Relaxed crystal structures

Mn2N (Pbcn), relaxed in r2SCAN:
{"group": "Pbcn", "cell": {"a": 4.641, "b": 5.756, "c": 4.984}, "sites": [["Mn", "8d", 0.2473, 0.1255, 0.0874], ["N", "4c", 0, 0.3705, 0.25]]}
